Relaxed surfaces of W2O5I2 (C2/c)

Miller indices refer to the conventional cell with roughly a = 24.9 Å, b = 3.9 Å, c = 7.6 Å, beta = 98.7°. A slab's termination, or an adsorbate's site, needn't be the most stable one. Unless it was free, the lattice is the bulk crystal's, which may come from another functional.

A (100) slab (4 I, 10 O and 4 W atoms), relaxed in r2SCAN+D4:
18
Lattice="3.9209 0 0 0 7.4814 0 0 0 23.8744" pbc="T T F"
I 3.891 3.719 7.37
I 0.03 7.459 7.37
O 0 1.849 10.043
O 1.909 3.719 10.05
O 0 5.589 10.043
O 2.012 7.46 10.05
W 3.66 3.719 10.067
W 0.261 7.46 10.067
O 0 3.719 11.937
O 0 7.46 11.937
O 0 1.849 13.831
W 0.261 3.72 13.807
O 2.012 3.719 13.825
O 0 5.59 13.831
O 1.909 7.46 13.825
W 3.66 7.46 13.807
I 0.03 3.72 16.504
I 3.891 7.461 16.504
